Relaxed structures from a DFT study of a Ge vacancy near the interface of SiO2 on Si0.75Ge0.25(001) strained to Si

They can include metastable forms and reference structures, such as a clean host or a free molecule. Learned potentials proposed many of the starting structures, and made any amorphous part.

A periodic cell (Ge19H6O69Si113, charge -1, net moment 1 μB), relaxed in r2SCAN:
207
Lattice="10.8886 0 0 0 10.8886 0 0.5327 0.1803 30.2467" pbc="T T T"
O 2.815 8.19 0.152
O 8.328 2.705 0.253
Si 4.403 4.107 0.635
Si 1.658 7.096 0.604
Si 3.933 9.315 0.634
Si 1.276 1.294 0.7
Si 9.153 9.11 0.743
Si 7.249 1.566 0.777
Si 9.441 3.776 0.847
Si 7.458 7.384 0.761
Si 2.815 5.408 1.851
Si 5.583 8.204 1.946
Si 2.815 0.039 1.965
Si 8.322 5.527 1.971
Si 0.099 8.203 1.972
Si 5.681 2.771 2.063
Si 8.296 10.849 2.101
Si 0.044 2.603 2.187
Si 4.209 1.4 3.328
Si 1.502 4.068 3.325
Si 4.208 6.773 3.265
Si 7 4.154 3.407
Si 9.701 6.806 3.382
Si 1.472 9.554 3.353
Si 6.854 9.55 3.413
Si 9.614 1.275 3.531
Si 2.877 2.759 4.718
Si 2.876 8.171 4.662
Si 8.298 8.188 4.718
Si 8.314 2.758 4.79
Ge 0.143 5.412 4.768
Ge 5.538 5.452 4.759
Ge 5.509 10.91 4.795
Ge 0.128 10.822 4.854
Ge 1.539 6.835 6.14
Ge 1.524 1.398 6.166
Ge 6.931 1.412 6.184
Si 4.191 4.079 6.166
Si 9.667 4.061 6.192
Ge 6.951 6.846 6.163
Si 4.162 9.496 6.153
Si 9.61 9.477 6.201
Si 8.312 5.434 7.538
Si 11.005 8.155 7.542
Si 2.852 10.872 7.543
Si 0.133 2.73 7.576
Si 5.551 2.76 7.559
Si 2.871 5.447 7.556
Si 5.552 8.197 7.555
Si 8.294 10.887 7.558
Si 4.194 1.38 8.883
Si 9.641 1.37 8.929
Si 1.52 4.073 8.921
Si 6.95 4.089 8.909
Si 4.209 6.824 8.931
Si 9.659 6.796 8.903
Si 1.48 9.515 8.895
Si 6.926 9.545 8.925
Si 2.899 2.736 10.29
Si 8.297 2.748 10.299
Ge 5.578 5.432 10.318
Ge 11.015 5.417 10.302
Si 2.849 8.202 10.285
Si 8.309 8.169 10.251
Ge 5.528 10.923 10.301
Ge 11.001 10.861 10.308
Ge 1.549 1.365 11.692
Ge 6.897 1.437 11.737
Si 4.236 4.047 11.734
Si 9.643 4.069 11.709
Ge 1.534 6.8 11.709
Ge 6.966 6.848 11.719
Si 9.627 9.472 11.68
Si 4.157 9.569 11.696
Si 11.045 2.725 13.03
Si 5.526 8.238 13.022
Si 8.232 10.827 12.993
Si 2.956 5.446 13.091
Si 8.324 5.44 13.106
Si 10.988 8.129 13.067
Si 5.551 2.783 13.246
Si 2.844 10.882 13.165
Si 9.625 1.302 14.236
Si 1.546 4.082 14.375
Si 4.234 6.929 14.449
Si 1.517 9.382 14.433
Si 6.875 9.534 14.424
Si 9.629 6.82 14.487
Si 4.179 1.36 14.611
Si 6.974 4.205 14.586
Si 10.847 10.684 15.551
Si 8.43 2.706 15.681
Ge 11.124 5.473 15.785
Si 8.061 8.042 15.784
Si 3.025 2.992 15.884
Si 3.042 8.316 15.904
Ge 5.895 6.009 15.962
Ge 5.615 10.893 15.981
O 0.955 0.782 16.406
Si 10.108 3.685 16.961
Si 4.215 4.669 17.011
Si 9.272 9.668 17.023
Si 7.341 1.234 17.108
Si 1.854 6.666 17.068
Si 0.796 2.025 17.427
O 2.323 2.6 17.364
O 2.996 5.598 17.608
O 8.372 10.927 17.591
Si 4.926 9.475 17.799
O 4.968 3.935 18.257
H 9.622 4.051 18.31
Si 5.963 7.315 18.263
O 10.018 9.05 18.346
O 6.913 2.13 18.415
O 1.014 7.158 18.395
H 3.576 9.495 18.429
O 0.335 1.354 18.817
Si 6.295 3.48 19.048
O 9.361 6.584 18.997
O 5.759 10.307 19.046
O 7.409 4.67 19.081
Si 10.551 7.702 19.073
Si 7.821 6.227 19.408
O 4.965 6.99 19.603
Si 10.874 1.252 20.371
O 5.809 3.147 20.547
O 10.939 8.107 20.601
Si 5.546 10.471 20.628
O 9.272 1.175 20.669
O 0.625 10.748 20.914
O 4.585 0.821 21.032
O 7.823 6.364 21.045
O 0.6 2.565 21.057
Si 4.632 7.52 21.099
O 3.226 3.007 21.231
O 4.881 9.114 21.227
O 6.971 10.795 21.322
Si 4.693 2.381 21.428
O 3.101 7.142 21.492
Si 10.843 9.416 21.544
Si 8.481 0.22 21.722
O 1.538 4.943 21.689
O 9.268 9.696 21.812
Si 1.764 3.33 21.852
O 5.563 6.787 22.211
Si 7.037 6.179 22.446
Si 2.383 6.077 22.471
O 6.982 4.616 22.899
O 5.217 2.578 22.955
O 0.692 9.173 22.955
O 8.543 0.938 23.167
O 3.519 5.271 23.308
O 1.606 2.808 23.372
O 1.472 6.788 23.594
O 7.727 7.022 23.65
Si 6.196 3.534 23.82
H 2.053 3.272 24.086
Si 0.704 8.091 24.141
O 10.104 7.662 24.543
Si 8.059 1.222 24.668
O 7.19 2.587 24.673
O 5.323 4.361 24.908
Si 3.924 5.15 24.856
Si 8.626 7.234 24.97
O 7.189 10.828 25.182
O 1.423 8.708 25.436
O 2.734 4.264 25.534
O 4.063 6.601 25.537
O 9.36 1.473 25.609
O 8.696 5.82 25.774
O 8.038 8.414 25.929
O 5.492 8.822 25.956
H 2.869 10.657 26.138
Si 6.924 9.569 26.172
O 0.766 2.711 26.374
Si 4.567 7.67 26.641
Si 2.173 9.47 26.645
Si 10.153 2.23 26.795
Si 2.041 3.59 26.831
O 9.341 3.589 27.183
Si 8.965 5.171 27.229
O 3.269 8.419 27.263
O 3.131 2.635 27.543
O 5.306 4.154 27.651
O 6.945 10.185 27.678
O 1.643 4.785 27.833
O 5.412 6.832 27.754
O 1.09 9.94 27.759
O 10.187 6.006 27.922
O 10.314 1.15 28.002
O 5.371 1.444 27.966
O 7.614 5.345 28.094
Si 4.576 2.825 28.239
Si 6.027 5.447 28.336
Si 6.155 0.239 28.73
Si 0.583 5.528 28.796
Si 11.015 10.775 28.757
O 9.923 9.761 29.409
O 1.372 6.741 29.516
O 5.098 10.201 29.538
H 7.707 7.331 29.572
O 7.21 0.951 29.716
O 4.426 3.119 29.828
O 10.918 4.454 29.858
O 5.752 5.375 29.939
O 0.957 0.408 30.035
H 2.358 2.452 30.005

A periodic cell (Ge19H6O69Si113, charge -1, net moment 1 μB), relaxed in r2SCAN:
207
Lattice="10.8886 0 0 0 10.8886 0 0.5327 0.1803 30.2467" pbc="T T T"
O 2.83 8.207 0.143
O 8.338 2.718 0.245
Si 4.404 4.098 0.643
Si 1.678 7.113 0.603
Si 3.955 9.325 0.619
Si 1.291 1.273 0.691
Si 7.461 7.38 0.747
Si 9.159 9.091 0.736
Si 7.266 1.571 0.765
Si 9.451 3.778 0.855
Si 2.819 5.413 1.837
Si 5.59 8.205 1.927
Si 2.841 0.049 1.953
Si 8.322 5.528 1.959
Si 0.106 8.205 1.965
Si 5.688 2.763 2.052
Si 8.307 10.846 2.077
Si 0.059 2.596 2.17
Si 4.208 6.781 3.241
Si 4.218 1.406 3.317
Si 1.502 4.074 3.301
Si 1.476 9.567 3.326
Si 6.999 4.158 3.384
Si 9.701 6.809 3.364
Si 6.856 9.557 3.387
Si 9.618 1.273 3.507
Si 2.871 8.179 4.629
Si 2.876 2.768 4.691
Ge 0.139 5.411 4.74
Ge 5.533 5.456 4.725
Si 8.293 8.191 4.689
Si 8.312 2.758 4.756
Ge 0.127 10.824 4.829
Ge 5.511 10.912 4.77
Ge 1.515 1.41 6.128
Ge 6.925 1.42 6.15
Si 4.185 4.093 6.131
Ge 1.529 6.845 6.101
Ge 6.938 6.85 6.125
Si 4.149 9.508 6.114
Si 9.659 4.063 6.154
Si 9.599 9.483 6.164
Si 11.007 2.735 7.535
Si 5.54 2.77 7.516
Si 8.299 5.433 7.487
Si 2.861 5.461 7.51
Si 5.532 8.205 7.504
Si 10.989 8.16 7.498
Si 2.837 10.884 7.499
Si 8.281 10.893 7.516
Si 4.173 1.398 8.831
Si 9.638 6.798 8.846
Si 1.453 9.533 8.842
Si 9.623 1.375 8.882
Si 1.504 4.089 8.861
Si 6.941 4.093 8.863
Si 4.185 6.849 8.882
Si 6.901 9.548 8.867
Si 2.87 2.754 10.23
Ge 10.991 5.418 10.236
Ge 5.565 5.457 10.243
Si 2.81 8.223 10.23
Si 8.281 8.17 10.182
Ge 5.504 10.932 10.232
Si 8.282 2.746 10.253
Ge 10.976 10.869 10.263
Ge 1.504 1.399 11.636
Si 4.213 4.088 11.638
Si 9.644 4.061 11.649
Ge 1.477 6.826 11.641
Si 9.58 9.474 11.61
Si 4.106 9.609 11.624
Ge 6.873 1.421 11.672
Ge 6.954 6.85 11.66
Si 5.492 8.274 12.908
Si 8.209 10.822 12.943
Si 11.018 2.732 13.017
Si 8.325 5.424 13.027
Si 2.896 5.458 12.985
Si 10.896 8.117 13.006
Si 5.532 2.815 13.114
Si 2.812 10.945 13.103
Si 9.559 1.316 14.212
Si 1.519 4.133 14.333
Si 4.245 6.899 14.288
Si 1.377 9.475 14.305
Si 6.816 9.535 14.348
Si 4.146 1.486 14.504
Si 6.981 4.146 14.459
Si 9.582 6.789 14.469
Si 2.789 8.173 15.644
Si 10.709 10.673 15.558
Si 8.438 2.726 15.692
Ge 5.983 5.992 15.721
Si 7.847 7.896 15.722
Ge 5.55 0.096 15.821
Ge 11.014 5.367 15.795
Si 3.026 3.116 15.859
O 0.778 0.735 16.478
Si 4.314 4.806 17.04
Si 1.753 6.599 17.043
Si 4.046 9.567 17.015
Si 9.088 9.552 17.008
Si 7.268 1.235 17.072
O 2.218 2.657 17.243
Si 9.914 3.762 17.193
Si 0.67 2.092 17.39
O 3.049 5.715 17.58
O 8.22 10.851 17.552
H 3.151 10.411 17.862
O 5.029 4.089 18.313
O 9.853 8.938 18.322
O 6.804 2.112 18.384
O 1.007 7.223 18.36
Si 5.563 8.617 18.552
O 0.402 1.41 18.849
Si 6.299 3.478 19.106
Si 10.531 7.682 19.095
O 9.444 6.487 19.163
O 7.424 4.631 19.284
O 5.901 9.979 19.432
O 4.994 7.519 19.651
Si 8.744 5.278 20.007
Si 10.913 1.304 20.385
H 9.698 4.253 20.404
O 5.777 3.059 20.574
O 10.985 8.18 20.575
O 9.307 1.222 20.705
Si 5.64 10.416 20.968
O 0.657 10.801 20.958
O 4.579 0.733 21.102
O 0.613 2.608 21.109
O 3.231 2.936 21.299
Si 4.771 7.583 21.258
O 8.246 6.032 21.379
Si 4.69 2.304 21.486
O 3.24 7.168 21.601
Si 10.877 9.455 21.557
O 7.014 10.974 21.589
O 1.643 4.972 21.689
Si 8.579 0.3 21.826
O 5.075 9.106 21.751
O 9.301 9.739 21.837
Si 1.786 3.351 21.898
O 5.754 6.563 22.022
Si 2.472 6.083 22.517
Si 7.165 5.995 22.557
O 5.219 2.468 23.014
O 0.718 9.156 22.965
O 7.007 4.462 23.065
O 8.758 1.001 23.272
O 3.598 5.258 23.349
O 1.584 2.882 23.428
O 1.524 6.779 23.62
O 7.619 6.94 23.799
Si 6.175 3.388 23.933
H 2.002 3.364 24.149
Si 0.695 8.058 24.139
O 10.078 7.604 24.461
Si 8.141 1.158 24.746
O 7.153 2.435 24.792
Si 3.948 5.105 24.907
O 5.275 4.207 25.002
Si 8.645 7.166 25.022
O 7.325 10.694 25.147
O 1.348 8.658 25.479
O 2.687 4.307 25.557
O 4.155 6.555 25.566
O 9.379 1.433 25.751
O 8.782 5.745 25.801
O 8.103 8.324 26.035
O 5.554 8.787 25.976
H 2.85 10.609 26.062
Si 6.998 9.505 26.199
O 0.775 2.715 26.431
Si 2.17 9.44 26.628
Si 4.61 7.654 26.661
Si 10.183 2.221 26.899
Si 2.053 3.597 26.864
O 3.289 8.403 27.228
O 9.362 3.568 27.294
Si 9.002 5.151 27.284
O 3.175 2.641 27.517
O 5.345 4.166 27.683
O 6.986 10.194 27.671
O 5.428 6.844 27.812
O 1.139 9.943 27.776
O 1.685 4.778 27.889
O 5.401 1.453 27.963
O 10.22 6.008 27.953
O 10.384 1.161 28.112
O 7.641 5.37 28.118
Si 4.604 2.831 28.242
Si 6.056 5.457 28.375
Si 6.183 0.242 28.718
Si 0.615 5.538 28.825
Si 11.058 10.737 28.798
O 9.944 9.716 29.396
O 1.394 6.771 29.514
O 5.121 10.203 29.518
H 7.711 7.344 29.557
O 7.237 0.954 29.702
O 4.416 3.121 29.828
H 2.321 2.39 29.923
O 10.951 4.473 29.893
O 5.783 5.366 29.974
O 0.985 0.308 30.112

A periodic cell (Ge19H6O69Si113, charge -1, net moment 1 μB), relaxed in r2SCAN:
207
Lattice="10.8886 0 0 0 10.8886 0 0.5327 0.1803 30.2467" pbc="T T T"
O 8.308 2.73 0.245
O 2.803 8.216 0.153
Si 1.651 7.12 0.611
Si 3.92 9.339 0.636
Si 1.276 1.274 0.703
Si 4.385 4.12 0.66
Si 9.137 9.11 0.748
Si 7.236 1.585 0.77
Si 7.443 7.391 0.756
Si 9.428 3.786 0.852
Si 2.794 5.425 1.851
Si 5.567 8.216 1.932
Si 2.816 0.054 1.98
Si 8.306 5.537 1.965
Si 0.084 8.216 1.974
Si 5.668 2.778 2.066
Si 8.278 10.861 2.086
Si 10.917 2.596 2.171
Si 4.2 1.415 3.332
Si 1.478 4.074 3.307
Si 4.188 6.791 3.251
Si 1.454 9.57 3.347
Si 6.983 4.169 3.397
Si 9.683 6.817 3.373
Si 6.835 9.564 3.396
Si 9.592 1.284 3.519
Si 2.855 8.184 4.647
Si 2.854 2.775 4.702
Ge 0.119 5.415 4.749
Ge 5.513 5.465 4.735
Si 8.277 8.201 4.695
Ge 5.493 0.029 4.784
Si 8.293 2.769 4.772
Ge 0.103 10.834 4.84
Ge 1.498 1.415 6.14
Si 4.166 4.097 6.142
Ge 1.513 6.845 6.114
Ge 6.923 6.859 6.131
Si 4.138 9.508 6.134
Ge 6.91 1.426 6.165
Si 9.639 4.072 6.171
Si 9.583 9.49 6.178
Si 10.992 2.741 7.547
Si 5.522 2.775 7.528
Si 8.277 5.446 7.502
Si 2.846 5.463 7.526
Si 5.526 8.205 7.523
Si 10.975 8.164 7.51
Si 2.823 10.886 7.51
Si 8.268 10.899 7.532
Si 4.163 1.394 8.843
Si 9.612 1.383 8.899
Si 1.488 4.09 8.877
Si 6.919 4.105 8.875
Si 4.177 6.845 8.898
Si 9.619 6.808 8.859
Si 1.449 9.529 8.856
Si 6.897 9.55 8.886
Si 2.86 2.75 10.239
Ge 10.972 5.427 10.242
Si 2.814 8.222 10.246
Si 8.28 8.181 10.214
Ge 5.493 10.924 10.244
Si 8.263 2.76 10.258
Ge 5.544 5.452 10.277
Ge 10.97 10.868 10.27
Ge 1.51 1.383 11.645
Ge 1.475 6.82 11.644
Si 9.6 9.482 11.645
Ge 6.861 1.426 11.671
Si 4.192 4.061 11.672
Si 9.611 4.09 11.656
Ge 6.931 6.868 11.678
Si 4.12 9.593 11.654
Si 8.198 10.831 12.946
Si 11 2.737 12.977
Si 2.877 5.453 13.004
Si 8.292 5.452 13.048
Si 10.941 8.127 13.038
Si 5.492 8.27 12.976
Si 5.506 2.77 13.146
Si 2.823 10.927 13.122
Si 9.585 1.313 14.185
Si 1.499 4.089 14.318
Si 4.234 6.857 14.33
Si 6.897 4.184 14.445
Si 1.445 9.46 14.369
Si 6.859 9.549 14.39
Si 9.554 6.854 14.464
Si 4.14 1.418 14.572
Si 10.781 10.725 15.543
Si 8.346 2.713 15.588
Ge 11.031 5.442 15.715
Ge 5.922 5.957 15.79
Si 7.973 8.033 15.791
Si 2.883 8.173 15.755
Si 2.977 3.058 15.862
Ge 5.577 10.925 15.925
O 0.891 0.809 16.414
Si 9.997 3.687 16.925
Si 4.204 4.751 16.947
Si 9.2 9.707 16.98
Si 7.283 1.288 17.085
Si 1.731 6.596 17.051
Si 4.453 9.222 17.202
O 2.233 2.669 17.324
Si 0.723 2.059 17.426
O 2.967 5.653 17.584
O 8.299 10.971 17.572
O 4.865 3.946 18.204
H 9.47 4.122 18.242
O 0.869 7.116 18.341
O 9.989 9.12 18.302
H 3.647 9.921 18.258
O 6.906 2.264 18.362
O 11.171 1.398 18.835
Si 5.876 8.149 18.894
Si 6.233 3.615 18.974
O 7.198 4.933 18.961
O 9.177 6.728 19.005
Si 10.446 7.75 19.032
Si 7.626 6.445 19.442
O 6.224 9.616 19.63
O 4.792 7.42 19.922
Si 10.87 1.247 20.397
O 5.811 3.279 20.495
O 10.913 8.112 20.544
O 4.799 0.831 20.777
O 9.276 1.166 20.764
O 0.628 10.731 20.915
Si 5.691 10.381 20.964
O 0.623 2.542 21.091
O 7.668 6.417 21.088
O 3.253 2.897 21.18
Si 4.765 2.367 21.319
Si 4.515 7.71 21.489
Si 10.86 9.382 21.533
O 1.605 4.904 21.699
O 2.991 7.268 21.799
O 4.799 9.288 21.786
O 9.291 9.665 21.846
O 6.996 10.903 21.759
Si 8.578 0.226 21.896
Si 1.826 3.282 21.852
O 5.489 6.832 22.438
Si 6.972 6.198 22.527
Si 2.314 6.038 22.602
O 5.269 2.507 22.862
O 6.933 4.623 22.931
O 0.736 9.062 22.912
O 8.837 0.895 23.341
O 1.706 2.757 23.373
O 3.491 5.237 23.374
O 1.314 6.642 23.718
O 7.742 7.009 23.697
Si 6.187 3.466 23.79
H 2.12 3.235 24.097
Si 0.676 8.06 24.168
O 7.215 2.528 24.61
O 10.057 7.784 24.619
Si 8.106 1.187 24.742
O 5.282 4.215 24.91
Si 3.931 5.085 24.909
Si 8.613 7.244 25.029
O 7.195 10.788 25.169
O 1.46 8.715 25.403
O 2.713 4.239 25.572
O 4.121 6.533 25.585
O 9.288 1.455 25.811
O 8.736 5.817 25.804
O 7.973 8.374 26.008
O 5.446 8.829 25.966
Si 6.885 9.562 26.189
H 2.893 10.647 26.17
O 0.734 2.712 26.415
Si 2.169 9.463 26.645
Si 4.554 7.658 26.667
Si 10.141 2.248 26.917
Si 2.007 3.592 26.87
O 9.348 3.62 27.284
Si 8.96 5.197 27.28
O 3.234 8.383 27.267
O 3.096 2.644 27.59
O 5.256 4.199 27.672
O 1.061 9.942 27.731
O 6.903 10.212 27.677
O 1.608 4.812 27.838
O 5.403 6.873 27.811
O 5.358 1.487 27.966
O 10.16 6.055 27.979
O 10.36 1.198 28.136
O 7.585 5.366 28.1
Si 4.548 2.854 28.262
Si 6.005 5.473 28.369
Si 6.127 0.273 28.731
Si 0.569 5.559 28.821
Si 11.034 10.756 28.792
O 9.921 9.748 29.411
O 1.37 6.771 29.52
O 5.063 10.244 29.538
H 7.695 7.348 29.565
O 7.196 0.974 29.707
O 4.403 3.137 29.85
O 10.922 4.476 29.881
H 2.318 2.419 29.972
O 5.749 5.383 29.971
O 1.015 0.31 30.076

A periodic cell (Ge19H6O69Si113), relaxed in r2SCAN:
207
Lattice="10.8886 0 0 0 10.8886 0 0.5327 0.1803 30.2467" pbc="T T T"
O 8.328 2.727 0.247
O 2.824 8.215 0.162
Si 4.39 4.103 0.649
Si 1.675 7.12 0.617
Si 3.946 9.335 0.632
Si 1.293 1.258 0.693
Si 7.453 7.386 0.747
Si 9.153 9.097 0.736
Si 7.256 1.58 0.764
Si 9.449 3.78 0.856
Si 2.807 5.416 1.849
Si 5.582 8.208 1.931
Si 2.837 0.052 1.973
Si 8.314 5.532 1.956
Si 0.095 8.21 1.971
Si 5.677 2.767 2.055
Si 8.293 10.851 2.076
Si 0.047 2.583 2.167
Si 4.196 6.786 3.246
Si 4.21 1.412 3.327
Si 1.484 4.069 3.3
Si 1.462 9.572 3.334
Si 6.987 4.165 3.382
Si 9.687 6.813 3.365
Si 6.844 9.561 3.389
Si 9.601 1.276 3.51
Si 2.855 8.181 4.633
Si 2.859 2.771 4.694
Ge 0.119 5.409 4.738
Ge 5.519 5.459 4.726
Si 8.278 8.194 4.689
Si 8.295 2.764 4.755
Ge 0.108 10.826 4.832
Ge 5.497 10.912 4.775
Ge 1.496 1.413 6.128
Ge 6.908 1.426 6.149
Si 4.167 4.098 6.129
Ge 1.508 6.845 6.097
Ge 6.919 6.855 6.125
Si 4.131 9.509 6.119
Si 9.636 4.068 6.156
Si 9.579 9.487 6.165
Si 10.984 2.736 7.531
Si 5.518 2.774 7.513
Si 8.273 5.439 7.492
Si 2.839 5.464 7.506
Si 5.512 8.203 7.507
Si 10.967 8.16 7.494
Si 2.815 10.886 7.499
Si 8.259 10.896 7.513
Si 4.151 1.402 8.828
Si 9.611 6.807 8.847
Si 1.43 9.531 8.838
Si 9.6 1.378 8.878
Si 1.48 4.091 8.853
Si 6.909 4.099 8.865
Si 4.159 6.846 8.883
Si 6.879 9.554 8.865
Si 8.252 2.746 10.243
Si 2.841 2.756 10.221
Ge 10.967 5.423 10.223
Si 2.786 8.223 10.227
Si 8.254 8.179 10.185
Ge 5.478 10.932 10.227
Ge 5.527 5.451 10.254
Ge 10.949 10.868 10.255
Ge 1.484 1.392 11.62
Si 9.609 4.075 11.625
Ge 1.451 6.825 11.632
Si 9.557 9.484 11.615
Si 4.08 9.611 11.619
Ge 6.846 1.422 11.665
Si 4.172 4.074 11.651
Ge 6.909 6.868 11.651
Si 5.455 8.287 12.921
Si 8.174 10.824 12.948
Si 10.985 2.736 12.972
Si 8.282 5.436 12.994
Si 2.864 5.467 12.993
Si 10.886 8.126 12.999
Si 5.484 2.78 13.12
Si 2.785 10.94 13.097
Si 9.551 1.326 14.185
Si 1.482 4.109 14.303
Si 4.195 6.922 14.307
Si 1.363 9.482 14.313
Si 6.905 4.182 14.406
Si 9.527 6.814 14.428
Si 6.78 9.548 14.37
Si 4.118 1.429 14.539
Si 10.68 10.681 15.533
Si 8.304 2.7 15.597
Ge 10.999 5.426 15.717
Ge 5.929 5.989 15.718
Si 7.832 7.909 15.712
Si 2.764 8.206 15.7
Si 2.981 3.083 15.828
Ge 5.497 10.921 15.924
O 0.763 0.673 16.52
Si 9.978 3.655 16.912
Si 4.219 4.8 16.975
Si 1.689 6.608 17.033
Si 9.059 9.617 16.982
Si 7.213 1.267 17.078
O 2.215 2.612 17.244
Si 4.197 9.333 17.184
Si 0.698 2.022 17.416
O 8.204 10.916 17.547
O 2.963 5.699 17.556
O 5.122 8.145 17.924
O 4.868 4.02 18.243
H 9.473 4.089 18.236
O 0.857 7.14 18.335
O 9.905 9.074 18.274
H 3.442 10.048 18.251
O 6.839 2.243 18.353
O 11.179 1.489 18.877
Si 6.222 3.598 19.013
O 7.223 4.888 19.017
O 9.188 6.69 19.033
Si 10.428 7.745 19.044
Si 5.886 8.019 19.374
Si 7.691 6.353 19.596
O 6.263 9.604 19.752
Si 10.869 1.305 20.433
O 5.794 3.257 20.523
O 10.905 8.159 20.533
O 4.789 0.813 20.826
O 9.272 1.223 20.784
O 0.617 10.772 20.91
O 0.617 2.587 21.144
Si 5.719 10.403 21.078
O 3.25 2.875 21.217
O 7.879 6.233 21.214
Si 4.759 2.349 21.372
Si 4.718 7.716 21.428
Si 10.847 9.427 21.533
O 3.187 7.181 21.592
O 1.669 4.932 21.686
O 9.276 9.708 21.835
O 7.009 10.995 21.838
Si 8.597 0.286 21.934
Si 1.837 3.312 21.89
O 4.866 9.288 21.913
O 5.631 6.788 22.404
Si 2.457 6.066 22.523
Si 7.085 6.119 22.618
O 5.28 2.482 22.903
O 0.719 9.116 22.91
O 6.982 4.562 23.046
O 3.59 5.247 23.345
O 8.903 0.938 23.374
O 1.708 2.814 23.415
O 1.509 6.758 23.627
O 7.815 6.982 23.767
Si 6.192 3.41 23.87
H 2.075 3.322 24.145
Si 0.761 8.089 24.149
O 10.178 7.681 24.631
O 7.201 2.46 24.69
Si 8.158 1.163 24.784
Si 3.952 5.087 24.902
O 5.261 4.156 24.964
Si 8.72 7.207 25.08
O 7.293 10.725 25.168
O 1.525 8.774 25.38
O 2.685 4.3 25.551
O 4.177 6.529 25.574
O 8.799 5.774 25.841
O 9.329 1.444 25.855
O 5.551 8.779 25.962
O 8.101 8.354 26.054
Si 6.98 9.52 26.208
H 2.954 10.681 26.21
O 0.763 2.721 26.423
Si 2.234 9.482 26.647
Si 4.617 7.645 26.661
Si 2.037 3.607 26.861
Si 10.188 2.239 26.953
O 3.301 8.39 27.244
O 9.387 3.597 27.348
Si 9.005 5.174 27.325
O 3.153 2.657 27.531
O 5.326 4.18 27.682
O 1.118 9.921 27.745
O 6.953 10.196 27.684
O 5.44 6.853 27.82
O 1.655 4.8 27.868
O 5.385 1.468 27.965
O 10.201 6.046 28.01
O 7.632 5.364 28.142
O 10.43 1.186 28.164
Si 4.587 2.844 28.245
Si 6.047 5.461 28.386
Si 6.161 0.257 28.725
Si 0.613 5.551 28.84
Si 11.08 10.726 28.802
O 9.949 9.724 29.401
O 1.407 6.773 29.526
O 5.099 10.229 29.537
H 7.694 7.354 29.558
O 7.224 0.967 29.702
O 4.402 3.131 29.833
H 2.311 2.385 29.931
O 10.967 4.474 29.909
O 5.767 5.373 29.984
O 1.038 0.257 30.111
